Relaxed structures from a DFT study of an adlayer of NO on Ni/Si-terminated NiSi(111)

They can include metastable forms and reference structures, such as a clean host or a free molecule. Learned potentials proposed many of the starting structures, and made any amorphous part.

A slab (NNi42OSi48), relaxed in rev-vdW-DF2 with the first 51 atoms held:
92
Lattice="12.2077 0 0 -3.6401 9.4845 0 0 0 25" pbc="T T F"
Si 10.925 0.632 6
Si 5.643 3.794 6
Si 0.36 6.955 6
Ni 10.224 2.833 6.214
Ni 4.942 5.995 6.214
Ni -0.341 9.156 6.214
Si 5.426 0.475 6.349
Si 0.144 3.637 6.349
Si 7.069 6.798 6.349
Si 1.746 1.488 6.425
Si 8.671 4.65 6.425
Si 3.389 7.811 6.425
Ni 3.874 2.291 6.56
Ni -1.409 5.453 6.56
Ni 5.516 8.614 6.56
Si 8.455 1.331 6.774
Si 3.172 4.492 6.774
Si -2.11 7.654 6.774
Ni 6.365 2.25 7.511
Ni 1.083 5.412 7.511
Ni 8.008 8.573 7.511
Ni -0.119 1.743 7.78
Ni 6.806 4.905 7.78
Ni 1.523 8.066 7.78
Si 9.998 2.662 8.517
Si 4.716 5.824 8.517
Si -0.567 8.985 8.517
Ni 2.372 1.702 8.731
Ni 9.297 4.863 8.731
Ni 4.015 8.025 8.731
Si 6.102 0.357 8.942
Si 4.499 2.505 8.866
Si 0.82 3.518 8.942
Si -0.783 5.667 8.866
Si 7.745 6.68 8.942
Si 6.142 8.828 8.866
Ni 8.229 1.16 9.077
Ni 2.947 4.321 9.077
Ni -2.336 7.483 9.077
Si 0.603 0.2 9.291
Si 7.528 3.361 9.291
Si 2.246 6.522 9.291
Ni 10.721 1.119 10.028
Ni 5.438 4.28 10.028
Ni 0.156 7.441 10.028
Ni 4.236 0.612 10.296
Ni -1.046 3.773 10.296
Ni 5.879 6.934 10.296
Si 2.147 1.531 11.033
Si 9.072 4.692 11.033
Si 3.789 7.854 11.033
Ni 6.726 0.541 11.218
Ni 8.373 6.885 11.209
Ni 1.422 3.724 11.343
Si 8.86 1.329 11.41
Si 3.564 4.522 11.398
Si -1.704 7.665 11.407
Si 5.192 2.365 11.457
Si -0.113 5.529 11.521
Si 6.811 8.684 11.505
Ni 0.38 0 11.575
Ni 7.307 3.169 11.57
Ni 2.022 6.326 11.6
Si -0.354 2.205 11.795
Si 6.632 5.395 11.784
Si 1.304 8.557 11.789
Ni 9.743 3.134 12.515
Ni 4.507 6.32 12.549
Ni -0.817 9.452 12.557
Ni 3.317 2.578 12.796
Ni -2.032 5.793 12.854
Ni 4.92 8.958 12.868
Si 6.532 0.321 13.616
Si 8.164 6.647 13.617
Ni 5.722 2.535 13.713
Ni 7.331 8.883 13.746
Si 1.384 3.119 13.801
Ni 0.359 5.746 13.769
Si 4.256 4.332 13.939
Si 2.623 6.651 13.872
Si 0.898 0.045 13.953
Ni -0.517 1.899 14.021
Si 7.848 3.215 13.955
Ni 6.415 5.047 13.974
Ni 1.084 8.272 13.991
Si 9.465 1.277 14.057
Si -1.097 7.575 14.055
Si -1.178 4.076 14.164
Si 4.164 0.967 14.266
Si 5.817 7.25 14.273
N 2.946 5.157 14.833
O 1.627 4.471 14.931

A slab (NNi42OSi48), relaxed in rev-vdW-DF2 with the first 51 atoms held:
92
Lattice="12.2077 0 0 -3.6401 9.4845 0 0 0 25" pbc="T T F"
Si 10.925 0.632 6
Si 5.643 3.794 6
Si 0.36 6.955 6
Ni 10.224 2.833 6.214
Ni 4.942 5.995 6.214
Ni -0.341 9.156 6.214
Si 5.426 0.475 6.349
Si 0.144 3.637 6.349
Si 7.069 6.798 6.349
Si 1.746 1.488 6.425
Si 8.671 4.65 6.425
Si 3.389 7.811 6.425
Ni 3.874 2.291 6.56
Ni -1.409 5.453 6.56
Ni 5.516 8.614 6.56
Si 8.455 1.331 6.774
Si 3.172 4.492 6.774
Si -2.11 7.654 6.774
Ni 6.365 2.25 7.511
Ni 1.083 5.412 7.511
Ni 8.008 8.573 7.511
Ni -0.119 1.743 7.78
Ni 6.806 4.905 7.78
Ni 1.523 8.066 7.78
Si 9.998 2.662 8.517
Si 4.716 5.824 8.517
Si -0.567 8.985 8.517
Ni 2.372 1.702 8.731
Ni 9.297 4.863 8.731
Ni 4.015 8.025 8.731
Si 6.102 0.357 8.942
Si 4.499 2.505 8.866
Si 0.82 3.518 8.942
Si -0.783 5.667 8.866
Si 7.745 6.68 8.942
Si 6.142 8.828 8.866
Ni 8.229 1.16 9.077
Ni 2.947 4.321 9.077
Ni -2.336 7.483 9.077
Si 0.603 0.2 9.291
Si 7.528 3.361 9.291
Si 2.246 6.522 9.291
Ni 10.721 1.119 10.028
Ni 5.438 4.28 10.028
Ni 0.156 7.441 10.028
Ni 4.236 0.612 10.296
Ni -1.046 3.773 10.296
Ni 5.879 6.934 10.296
Si 2.147 1.531 11.033
Si 9.072 4.692 11.033
Si 3.789 7.854 11.033
Ni 6.731 0.562 11.209
Ni 1.443 3.703 11.218
Ni 8.347 6.885 11.342
Si 8.861 1.342 11.407
Si 3.577 4.491 11.41
Si -1.719 7.684 11.398
Si 5.168 2.361 11.505
Si -0.09 5.526 11.457
Si 6.813 8.691 11.522
Ni 0.379 0.004 11.6
Ni 7.305 3.162 11.575
Ni 2.024 6.331 11.57
Si -0.338 2.234 11.789
Si 6.571 5.367 11.795
Si 1.348 8.556 11.784
Ni 4.459 6.295 12.515
Ni -0.776 9.482 12.55
Ni 9.748 3.128 12.557
Ni -1.965 5.739 12.796
Ni 3.277 2.635 12.868
Ni 4.893 8.955 12.853
Si 6.522 0.324 13.617
Si 1.249 3.482 13.616
Ni 5.688 2.559 13.746
Ni 0.439 5.696 13.713
Si 8.309 6.279 13.801
Ni 7.28 8.909 13.772
Si 0.979 0.328 13.873
Si -1.028 7.494 13.939
Ni -0.559 1.949 13.992
Si 7.822 3.206 13.954
Ni 6.407 5.061 14.021
Si 2.565 6.377 13.956
Ni 1.132 8.208 13.974
Si 9.467 1.252 14.055
Si 4.183 4.439 14.058
Si 5.744 7.237 14.166
Si 4.175 0.926 14.273
Si -1.119 4.129 14.265
N -2.338 8.319 14.834
O 8.549 7.634 14.929

A slab (NNi42OSi48), relaxed in rev-vdW-DF2 with the first 51 atoms held:
92
Lattice="12.2077 0 0 -3.6401 9.4845 0 0 0 25" pbc="T T F"
Si 10.925 0.632 6
Si 5.643 3.794 6
Si 0.36 6.955 6
Ni 10.224 2.833 6.214
Ni 4.942 5.995 6.214
Ni -0.341 9.156 6.214
Si 5.426 0.475 6.349
Si 0.144 3.637 6.349
Si 7.069 6.798 6.349
Si 1.746 1.488 6.425
Si 8.671 4.65 6.425
Si 3.389 7.811 6.425
Ni 3.874 2.291 6.56
Ni -1.409 5.453 6.56
Ni 5.516 8.614 6.56
Si 8.455 1.331 6.774
Si 3.172 4.492 6.774
Si -2.11 7.654 6.774
Ni 6.365 2.25 7.511
Ni 1.083 5.412 7.511
Ni 8.008 8.573 7.511
Ni -0.119 1.743 7.78
Ni 6.806 4.905 7.78
Ni 1.523 8.066 7.78
Si 9.998 2.662 8.517
Si 4.716 5.824 8.517
Si -0.567 8.985 8.517
Ni 2.372 1.702 8.731
Ni 9.297 4.863 8.731
Ni 4.015 8.025 8.731
Si 6.102 0.357 8.942
Si 4.499 2.505 8.866
Si 0.82 3.518 8.942
Si -0.783 5.667 8.866
Si 7.745 6.68 8.942
Si 6.142 8.828 8.866
Ni 8.229 1.16 9.077
Ni 2.947 4.321 9.077
Ni -2.336 7.483 9.077
Si 0.603 0.2 9.291
Si 7.528 3.361 9.291
Si 2.246 6.522 9.291
Ni 10.721 1.119 10.028
Ni 5.438 4.28 10.028
Ni 0.156 7.441 10.028
Ni 4.236 0.612 10.296
Ni -1.046 3.773 10.296
Ni 5.879 6.934 10.296
Si 2.147 1.531 11.033
Si 9.072 4.692 11.033
Si 3.789 7.854 11.033
Ni 6.728 0.578 11.249
Ni 1.431 3.703 11.237
Ni 8.354 6.873 11.226
Si 8.866 1.347 11.417
Si 3.57 4.489 11.416
Si -1.729 7.631 11.412
Si 5.169 2.369 11.496
Si -0.124 5.517 11.512
Si 6.821 8.687 11.486
Ni 7.295 3.165 11.595
Ni 2.025 6.32 11.583
Ni -3.248 9.482 11.584
Si 1.376 8.547 11.717
Si -0.346 2.225 11.79
Si 6.618 5.389 11.797
Ni -0.763 9.408 12.427
Ni 4.497 6.276 12.532
Ni 9.739 3.142 12.563
Ni 3.265 2.576 12.843
Ni 4.94 8.934 12.847
Ni -1.994 5.824 12.932
Si 1.241 3.393 13.641
Si 6.544 0.246 13.667
Si 8.202 6.625 13.668
Ni 7.391 8.857 13.715
Ni 5.647 2.427 13.78
Ni 0.442 5.641 13.755
Ni 1.279 8.072 13.845
Si 0.916 0.225 13.961
Si 9.461 1.225 14.05
Ni -0.574 1.903 13.986
Si 7.797 3.144 13.958
Si 4.23 4.348 14.016
Ni 6.424 4.995 13.978
Si 2.6 6.212 13.956
Si -0.928 7.565 14.032
Si 4.049 0.792 14.2
Si 5.861 7.222 14.208
Si -1.124 4.089 14.254
N -1.642 8.871 15.15
O 3.104 0.302 15.561

A slab (NNi42OSi48), relaxed in rev-vdW-DF2 with the first 51 atoms held:
92
Lattice="12.2077 0 0 -3.6401 9.4845 0 0 0 25" pbc="T T F"
Si 10.925 0.632 6
Si 5.643 3.794 6
Si 0.36 6.955 6
Ni 10.224 2.833 6.214
Ni 4.942 5.995 6.214
Ni -0.341 9.156 6.214
Si 5.426 0.475 6.349
Si 0.144 3.637 6.349
Si 7.069 6.798 6.349
Si 1.746 1.488 6.425
Si 8.671 4.65 6.425
Si 3.389 7.811 6.425
Ni 3.874 2.291 6.56
Ni -1.409 5.453 6.56
Ni 5.516 8.614 6.56
Si 8.455 1.331 6.774
Si 3.172 4.492 6.774
Si -2.11 7.654 6.774
Ni 6.365 2.25 7.511
Ni 1.083 5.412 7.511
Ni 8.008 8.573 7.511
Ni -0.119 1.743 7.78
Ni 6.806 4.905 7.78
Ni 1.523 8.066 7.78
Si 9.998 2.662 8.517
Si 4.716 5.824 8.517
Si -0.567 8.985 8.517
Ni 2.372 1.702 8.731
Ni 9.297 4.863 8.731
Ni 4.015 8.025 8.731
Si 6.102 0.357 8.942
Si 4.499 2.505 8.866
Si 0.82 3.518 8.942
Si -0.783 5.667 8.866
Si 7.745 6.68 8.942
Si 6.142 8.828 8.866
Ni 8.229 1.16 9.077
Ni 2.947 4.321 9.077
Ni -2.336 7.483 9.077
Si 0.603 0.2 9.291
Si 7.528 3.361 9.291
Si 2.246 6.522 9.291
Ni 10.721 1.119 10.028
Ni 5.438 4.28 10.028
Ni 0.156 7.441 10.028
Ni 4.236 0.612 10.296
Ni -1.046 3.773 10.296
Ni 5.879 6.934 10.296
Si 2.147 1.531 11.033
Si 9.072 4.692 11.033
Si 3.789 7.854 11.033
Ni 1.439 3.723 11.213
Ni 8.391 6.87 11.226
Ni 6.712 0.578 11.306
Si 8.857 1.357 11.404
Si 5.154 2.38 11.444
Si 3.572 4.509 11.41
Si -1.682 7.679 11.433
Si 6.871 8.686 11.428
Si -0.113 5.529 11.508
Ni 0.41 0.014 11.577
Ni 7.317 3.164 11.597
Ni 2.023 6.331 11.575
Si -0.314 2.238 11.794
Si 6.599 5.393 11.79
Si 1.327 8.539 11.8
Ni 4.467 6.294 12.522
Ni 2.876 0.003 12.567
Ni 9.706 3.135 12.641
Ni 4.97 8.857 12.699
Ni 3.249 2.65 12.838
Ni -2 5.808 12.879
Ni 5.676 2.706 13.601
Si 1.247 3.482 13.621
Si 8.169 6.604 13.643
Ni 0.429 5.73 13.744
Ni 7.412 8.839 13.67
Si 6.757 0.474 13.809
Si 0.954 0.091 13.948
Si 9.579 1.08 13.948
Si 2.571 6.407 13.939
Ni -0.513 1.892 13.987
Si 7.823 3.54 14.001
Ni 6.312 5.173 13.985
Ni 1.208 8.268 14.022
Si 4.317 0.991 14.14
Si 4.145 4.462 14.064
Si -1.028 7.617 14.057
Si 5.792 7.34 14.221
Si -1.093 4.102 14.252
N 8.08 1.193 14.882
O 7.947 2.574 15.415

A slab (N4Ni42O4Si48), relaxed in rev-vdW-DF2 with the first 51 atoms held:
98
Lattice="12.2077 0 0 -3.6401 9.4845 0 0 0 25" pbc="T T F"
Si 10.925 0.632 6
Si 5.643 3.794 6
Si 0.36 6.955 6
Ni 10.224 2.833 6.214
Ni 4.942 5.995 6.214
Ni -0.341 9.156 6.214
Si 5.426 0.475 6.349
Si 0.144 3.637 6.349
Si 7.069 6.798 6.349
Si 1.746 1.488 6.425
Si 8.671 4.65 6.425
Si 3.389 7.811 6.425
Ni 3.874 2.291 6.56
Ni -1.409 5.453 6.56
Ni 5.516 8.614 6.56
Si 8.455 1.331 6.774
Si 3.172 4.492 6.774
Si -2.11 7.654 6.774
Ni 6.365 2.25 7.511
Ni 1.083 5.412 7.511
Ni 8.008 8.573 7.511
Ni -0.119 1.743 7.78
Ni 6.806 4.905 7.78
Ni 1.523 8.066 7.78
Si 9.998 2.662 8.517
Si 4.716 5.824 8.517
Si -0.567 8.985 8.517
Ni 2.372 1.702 8.731
Ni 9.297 4.863 8.731
Ni 4.015 8.025 8.731
Si 6.102 0.357 8.942
Si 4.499 2.505 8.866
Si 0.82 3.518 8.942
Si -0.783 5.667 8.866
Si 7.745 6.68 8.942
Si 6.142 8.828 8.866
Ni 8.229 1.16 9.077
Ni 2.947 4.321 9.077
Ni -2.336 7.483 9.077
Si 0.603 0.2 9.291
Si 7.528 3.361 9.291
Si 2.246 6.522 9.291
Ni 10.721 1.119 10.028
Ni 5.438 4.28 10.028
Ni 0.156 7.441 10.028
Ni 4.236 0.612 10.296
Ni -1.046 3.773 10.296
Ni 5.879 6.934 10.296
Si 2.147 1.531 11.033
Si 9.072 4.692 11.033
Si 3.789 7.854 11.033
Ni 6.695 0.573 11.22
Ni 1.42 3.73 11.243
Ni 8.341 6.879 11.242
Si 8.826 1.312 11.429
Si 3.566 4.469 11.4
Si -0.062 5.547 11.449
Si -1.723 7.65 11.401
Si 5.2 2.371 11.472
Si 6.858 8.688 11.486
Ni 7.333 3.163 11.612
Ni 2.062 6.332 11.612
Ni -3.233 9.465 11.579
Si 1.375 8.534 11.73
Si -0.3 2.219 11.753
Si 6.622 5.369 11.758
Ni 4.483 6.231 12.493
Ni -0.775 9.463 12.544
Ni 9.777 3.08 12.56
Ni -1.961 5.739 12.724
Ni 3.244 2.625 12.817
Ni 4.948 8.862 12.754
Ni 5.628 2.817 13.657
Si 1.226 3.427 13.657
Ni 0.473 5.658 13.74
Ni 7.333 8.852 13.756
Si 0.997 0.276 13.881
Si 4.503 0.909 13.887
Si 9.547 1.119 13.928
Ni -0.531 1.908 13.936
Ni 6.322 5.121 13.909
Si -1.049 7.441 13.92
Ni 1.088 8.185 13.882
Si 4.071 4.443 14.024
Si -1.176 4.144 14.216
Si 8.457 5.971 14.18
Si 5.724 7.257 14.209
Si 2.58 6.326 14.274
Si 7.821 3.326 14.361
Si 3.285 8.966 14.368
N -2.325 8.268 14.846
O 8.554 7.577 14.924
N 8.282 1.712 14.988
N 8.762 4.559 15.28
O 7.278 0.798 15.428
N 3.454 7.472 15.351
O 10.153 4.275 15.663
O 4.859 7.194 15.682

A slab (N4Ni42O4Si48), relaxed in rev-vdW-DF2 with the first 51 atoms held:
98
Lattice="12.2077 0 0 -3.6401 9.4845 0 0 0 25" pbc="T T F"
Si 10.925 0.632 6
Si 5.643 3.794 6
Si 0.36 6.955 6
Ni 10.224 2.833 6.214
Ni 4.942 5.995 6.214
Ni -0.341 9.156 6.214
Si 5.426 0.475 6.349
Si 0.144 3.637 6.349
Si 7.069 6.798 6.349
Si 1.746 1.488 6.425
Si 8.671 4.65 6.425
Si 3.389 7.811 6.425
Ni 3.874 2.291 6.56
Ni -1.409 5.453 6.56
Ni 5.516 8.614 6.56
Si 8.455 1.331 6.774
Si 3.172 4.492 6.774
Si -2.11 7.654 6.774
Ni 6.365 2.25 7.511
Ni 1.083 5.412 7.511
Ni 8.008 8.573 7.511
Ni -0.119 1.743 7.78
Ni 6.806 4.905 7.78
Ni 1.523 8.066 7.78
Si 9.998 2.662 8.517
Si 4.716 5.824 8.517
Si -0.567 8.985 8.517
Ni 2.372 1.702 8.731
Ni 9.297 4.863 8.731
Ni 4.015 8.025 8.731
Si 6.102 0.357 8.942
Si 4.499 2.505 8.866
Si 0.82 3.518 8.942
Si -0.783 5.667 8.866
Si 7.745 6.68 8.942
Si 6.142 8.828 8.866
Ni 8.229 1.16 9.077
Ni 2.947 4.321 9.077
Ni -2.336 7.483 9.077
Si 0.603 0.2 9.291
Si 7.528 3.361 9.291
Si 2.246 6.522 9.291
Ni 10.721 1.119 10.028
Ni 5.438 4.28 10.028
Ni 0.156 7.441 10.028
Ni 4.236 0.612 10.296
Ni -1.046 3.773 10.296
Ni 5.879 6.934 10.296
Si 2.147 1.531 11.033
Si 9.072 4.692 11.033
Si 3.789 7.854 11.033
Ni 6.713 0.564 11.207
Ni 1.413 3.732 11.346
Ni 8.346 6.891 11.325
Si 8.847 1.328 11.413
Si 3.554 4.494 11.42
Si -0.091 5.554 11.441
Si -1.719 7.666 11.367
Si 5.214 2.351 11.496
Si 6.848 8.703 11.455
Ni 0.396 0 11.595
Ni 7.33 3.144 11.597
Ni 2.048 6.338 11.581
Si 6.6 5.363 11.741
Si -0.337 2.216 11.772
Si 1.37 8.544 11.788
Ni 4.521 6.23 12.529
Ni -0.806 9.449 12.506
Ni 9.767 3.144 12.577
Ni 4.947 8.884 12.734
Ni 3.289 2.561 12.77
Ni -1.995 5.778 12.777
Ni 0.419 5.781 13.677
Ni 7.331 8.843 13.726
Ni 5.659 2.553 13.775
Si 8.269 6.405 13.771
Si 0.997 0.383 13.877
Si 1.31 3.354 13.898
Si 7.887 3.385 13.921
Si 4.282 4.322 13.948
Si -1.103 7.509 13.927
Ni 1.006 8.262 13.948
Si 9.509 1.099 13.953
Ni -0.586 1.936 13.988
Ni 6.426 5.102 13.972
Si -1.044 4.149 14.14
Si 4.127 0.912 14.167
Si 5.676 7.287 14.211
Si 3.163 9.056 14.17
Si 2.412 6.435 14.581
O 6.872 1.19 14.909
N 8.197 1.886 14.868
N -2.342 8.375 14.868
O 8.538 7.704 14.96
N 3.057 4.84 15.104
N 3.451 7.679 15.318
O 2.058 3.825 15.391
O 4.843 7.387 15.688

A slab (N4Ni42O4Si48), relaxed in rev-vdW-DF2 with the first 51 atoms held:
98
Lattice="12.2077 0 0 -3.6401 9.4845 0 0 0 25" pbc="T T F"
Si 10.925 0.632 6
Si 5.643 3.794 6
Si 0.36 6.955 6
Ni 10.224 2.833 6.214
Ni 4.942 5.995 6.214
Ni -0.341 9.156 6.214
Si 5.426 0.475 6.349
Si 0.144 3.637 6.349
Si 7.069 6.798 6.349
Si 1.746 1.488 6.425
Si 8.671 4.65 6.425
Si 3.389 7.811 6.425
Ni 3.874 2.291 6.56
Ni -1.409 5.453 6.56
Ni 5.516 8.614 6.56
Si 8.455 1.331 6.774
Si 3.172 4.492 6.774
Si -2.11 7.654 6.774
Ni 6.365 2.25 7.511
Ni 1.083 5.412 7.511
Ni 8.008 8.573 7.511
Ni -0.119 1.743 7.78
Ni 6.806 4.905 7.78
Ni 1.523 8.066 7.78
Si 9.998 2.662 8.517
Si 4.716 5.824 8.517
Si -0.567 8.985 8.517
Ni 2.372 1.702 8.731
Ni 9.297 4.863 8.731
Ni 4.015 8.025 8.731
Si 6.102 0.357 8.942
Si 4.499 2.505 8.866
Si 0.82 3.518 8.942
Si -0.783 5.667 8.866
Si 7.745 6.68 8.942
Si 6.142 8.828 8.866
Ni 8.229 1.16 9.077
Ni 2.947 4.321 9.077
Ni -2.336 7.483 9.077
Si 0.603 0.2 9.291
Si 7.528 3.361 9.291
Si 2.246 6.522 9.291
Ni 10.721 1.119 10.028
Ni 5.438 4.28 10.028
Ni 0.156 7.441 10.028
Ni 4.236 0.612 10.296
Ni -1.046 3.773 10.296
Ni 5.879 6.934 10.296
Si 2.147 1.531 11.033
Si 9.072 4.692 11.033
Si 3.789 7.854 11.033
Ni 6.709 0.565 11.212
Ni 1.431 3.723 11.329
Ni 8.342 6.888 11.338
Si 8.838 1.341 11.393
Si 3.559 4.511 11.408
Si -1.714 7.645 11.387
Si 5.216 2.356 11.498
Si -0.077 5.524 11.522
Si 6.839 8.705 11.451
Ni 7.317 3.16 11.592
Ni 2.039 6.35 11.647
Ni -3.242 9.475 11.586
Si -0.352 2.221 11.767
Si 6.578 5.371 11.754
Si 1.356 8.565 11.761
Ni 9.756 3.142 12.537
Ni -0.809 9.443 12.52
Ni 4.469 6.27 12.571
Ni 4.94 8.933 12.728
Ni 3.313 2.553 12.787
Ni -2 5.745 12.812
Si 1.341 3.12 13.724
Ni 7.32 8.872 13.715
Ni 5.661 2.586 13.79
Ni 0.361 5.717 13.829
Si 8.242 6.394 13.77
Si 0.956 0.308 13.864
Si 9.499 1.138 13.947
Si 7.889 3.456 13.9
Ni 1.029 8.26 13.917
Ni -0.583 1.955 13.993
Si 4.222 4.306 13.967
Ni 6.367 5.13 13.983
Si -1.076 7.479 13.963
Si 4.165 0.908 14.169
Si 5.678 7.327 14.214
Si 3.172 9.202 14.176
Si -1.241 4.112 14.253
Si 2.607 6.634 14.284
N 8.221 1.978 14.876
O 1.593 4.357 14.945
N -2.351 8.337 14.874
O 6.887 1.302 14.952
N 2.924 5.005 14.952
O 8.528 7.662 14.978
N 3.474 7.825 15.313
O 4.866 7.529 15.689

A slab (N4Ni42O4Si48), relaxed in rev-vdW-DF2 with the first 51 atoms held:
98
Lattice="12.2077 0 0 -3.6401 9.4845 0 0 0 25" pbc="T T F"
Si 10.925 0.632 6
Si 5.643 3.794 6
Si 0.36 6.955 6
Ni 10.224 2.833 6.214
Ni 4.942 5.995 6.214
Ni -0.341 9.156 6.214
Si 5.426 0.475 6.349
Si 0.144 3.637 6.349
Si 7.069 6.798 6.349
Si 1.746 1.488 6.425
Si 8.671 4.65 6.425
Si 3.389 7.811 6.425
Ni 3.874 2.291 6.56
Ni -1.409 5.453 6.56
Ni 5.516 8.614 6.56
Si 8.455 1.331 6.774
Si 3.172 4.492 6.774
Si -2.11 7.654 6.774
Ni 6.365 2.25 7.511
Ni 1.083 5.412 7.511
Ni 8.008 8.573 7.511
Ni -0.119 1.743 7.78
Ni 6.806 4.905 7.78
Ni 1.523 8.066 7.78
Si 9.998 2.662 8.517
Si 4.716 5.824 8.517
Si -0.567 8.985 8.517
Ni 2.372 1.702 8.731
Ni 9.297 4.863 8.731
Ni 4.015 8.025 8.731
Si 6.102 0.357 8.942
Si 4.499 2.505 8.866
Si 0.82 3.518 8.942
Si -0.783 5.667 8.866
Si 7.745 6.68 8.942
Si 6.142 8.828 8.866
Ni 8.229 1.16 9.077
Ni 2.947 4.321 9.077
Ni -2.336 7.483 9.077
Si 0.603 0.2 9.291
Si 7.528 3.361 9.291
Si 2.246 6.522 9.291
Ni 10.721 1.119 10.028
Ni 5.438 4.28 10.028
Ni 0.156 7.441 10.028
Ni 4.236 0.612 10.296
Ni -1.046 3.773 10.296
Ni 5.879 6.934 10.296
Si 2.147 1.531 11.033
Si 9.072 4.692 11.033
Si 3.789 7.854 11.033
Ni 6.697 0.567 11.224
Ni 1.458 3.731 11.336
Ni 8.345 6.9 11.335
Si 8.828 1.361 11.381
Si 3.583 4.53 11.422
Si -1.708 7.647 11.391
Si 6.817 8.715 11.383
Si 5.222 2.366 11.497
Si -0.029 5.529 11.468
Ni 7.321 3.174 11.598
Ni -3.238 9.475 11.582
Ni 2.072 6.358 11.665
Si -0.334 2.219 11.767
Si 6.618 5.384 11.772
Si 1.328 8.566 11.777
Ni 9.759 3.137 12.518
Ni 4.534 6.298 12.591
Ni -0.9 9.414 12.634
Ni -1.952 5.677 12.685
Ni 4.928 8.972 12.695
Ni 3.325 2.556 12.786
Ni 7.323 8.995 13.569
Si 1.359 3.088 13.748
Ni 5.678 2.601 13.789
Ni 0.42 5.662 13.763
Si 8.294 6.83 13.829
Si 9.472 1.189 13.933
Si 7.934 3.529 13.915
Ni 1.036 8.252 13.94
Si 0.849 0.281 14.033
Ni -0.609 2 13.982
Si 4.278 4.34 13.955
Ni 6.443 5.196 14.001
Si -1.022 7.356 13.966
Si 4.18 0.915 14.163
Si -1.249 4.137 14.227
Si 5.808 7.419 14.211
Si 3.176 9.237 14.164
Si 2.675 6.658 14.262
O 6.885 1.346 14.939
N 8.216 2.021 14.88
O 1.628 4.368 14.928
N 2.957 5.021 14.926
N -2.518 7.437 14.901
N 3.53 7.866 15.29
O -2.618 8.819 15.447
O 4.933 7.625 15.654

A slab (N5Ni42O5Si48), relaxed in rev-vdW-DF2 with the first 51 atoms held:
100
Lattice="12.2077 0 0 -3.6401 9.4845 0 0 0 25" pbc="T T F"
Si 10.925 0.632 6
Si 5.643 3.794 6
Si 0.36 6.955 6
Ni 10.224 2.833 6.214
Ni 4.942 5.995 6.214
Ni -0.341 9.156 6.214
Si 5.426 0.475 6.349
Si 0.144 3.637 6.349
Si 7.069 6.798 6.349
Si 1.746 1.488 6.425
Si 8.671 4.65 6.425
Si 3.389 7.811 6.425
Ni 3.874 2.291 6.56
Ni -1.409 5.453 6.56
Ni 5.516 8.614 6.56
Si 8.455 1.331 6.774
Si 3.172 4.492 6.774
Si -2.11 7.654 6.774
Ni 6.365 2.25 7.511
Ni 1.083 5.412 7.511
Ni 8.008 8.573 7.511
Ni -0.119 1.743 7.78
Ni 6.806 4.905 7.78
Ni 1.523 8.066 7.78
Si 9.998 2.662 8.517
Si 4.716 5.824 8.517
Si -0.567 8.985 8.517
Ni 2.372 1.702 8.731
Ni 9.297 4.863 8.731
Ni 4.015 8.025 8.731
Si 6.102 0.357 8.942
Si 4.499 2.505 8.866
Si 0.82 3.518 8.942
Si -0.783 5.667 8.866
Si 7.745 6.68 8.942
Si 6.142 8.828 8.866
Ni 8.229 1.16 9.077
Ni 2.947 4.321 9.077
Ni -2.336 7.483 9.077
Si 0.603 0.2 9.291
Si 7.528 3.361 9.291
Si 2.246 6.522 9.291
Ni 10.721 1.119 10.028
Ni 5.438 4.28 10.028
Ni 0.156 7.441 10.028
Ni 4.236 0.612 10.296
Ni -1.046 3.773 10.296
Ni 5.879 6.934 10.296
Si 2.147 1.531 11.033
Si 9.072 4.692 11.033
Si 3.789 7.854 11.033
Ni 6.708 0.566 11.223
Ni 8.345 6.885 11.222
Ni 1.418 3.724 11.344
Si 8.828 1.347 11.408
Si 3.554 4.49 11.397
Si -1.728 7.643 11.387
Si 5.235 2.357 11.52
Si -0.066 5.54 11.475
Si 6.865 8.691 11.466
Ni 7.327 3.191 11.626
Ni 2.051 6.344 11.641
Ni -3.238 9.473 11.583
Si -0.353 2.204 11.741
Si 6.634 5.393 11.742
Si 1.356 8.56 11.754
Ni 4.472 6.247 12.538
Ni -0.809 9.437 12.517
Ni 9.751 3.109 12.56
Ni -1.987 5.758 12.73
Ni 4.958 8.903 12.708
Ni 3.309 2.534 12.784
Si 1.327 3.127 13.723
Ni 7.309 8.893 13.743
Ni 5.66 2.572 13.84
Ni 0.396 5.691 13.766
Si 0.96 0.282 13.877
Si 9.488 1.126 13.936
Si 4.205 4.288 13.936
Ni 6.322 5.107 13.899
Si -1.083 7.448 13.935
Ni 1.028 8.234 13.906
Ni -0.576 1.94 13.96
Si 3.178 9.138 14.135
Si 4.162 0.889 14.159
Si -1.244 4.143 14.21
Si 8.444 6.048 14.187
Si 5.731 7.276 14.187
Si 7.894 3.486 14.301
Si 2.614 6.604 14.26
O 6.875 1.221 14.915
N 8.22 1.852 14.947
O 1.591 4.351 14.95
N 2.928 4.987 14.946
O 8.52 7.637 14.94
N -2.342 8.306 14.876
N 8.776 4.67 15.318
N 3.506 7.779 15.275
O 4.884 7.471 15.649
O 10.162 4.363 15.688
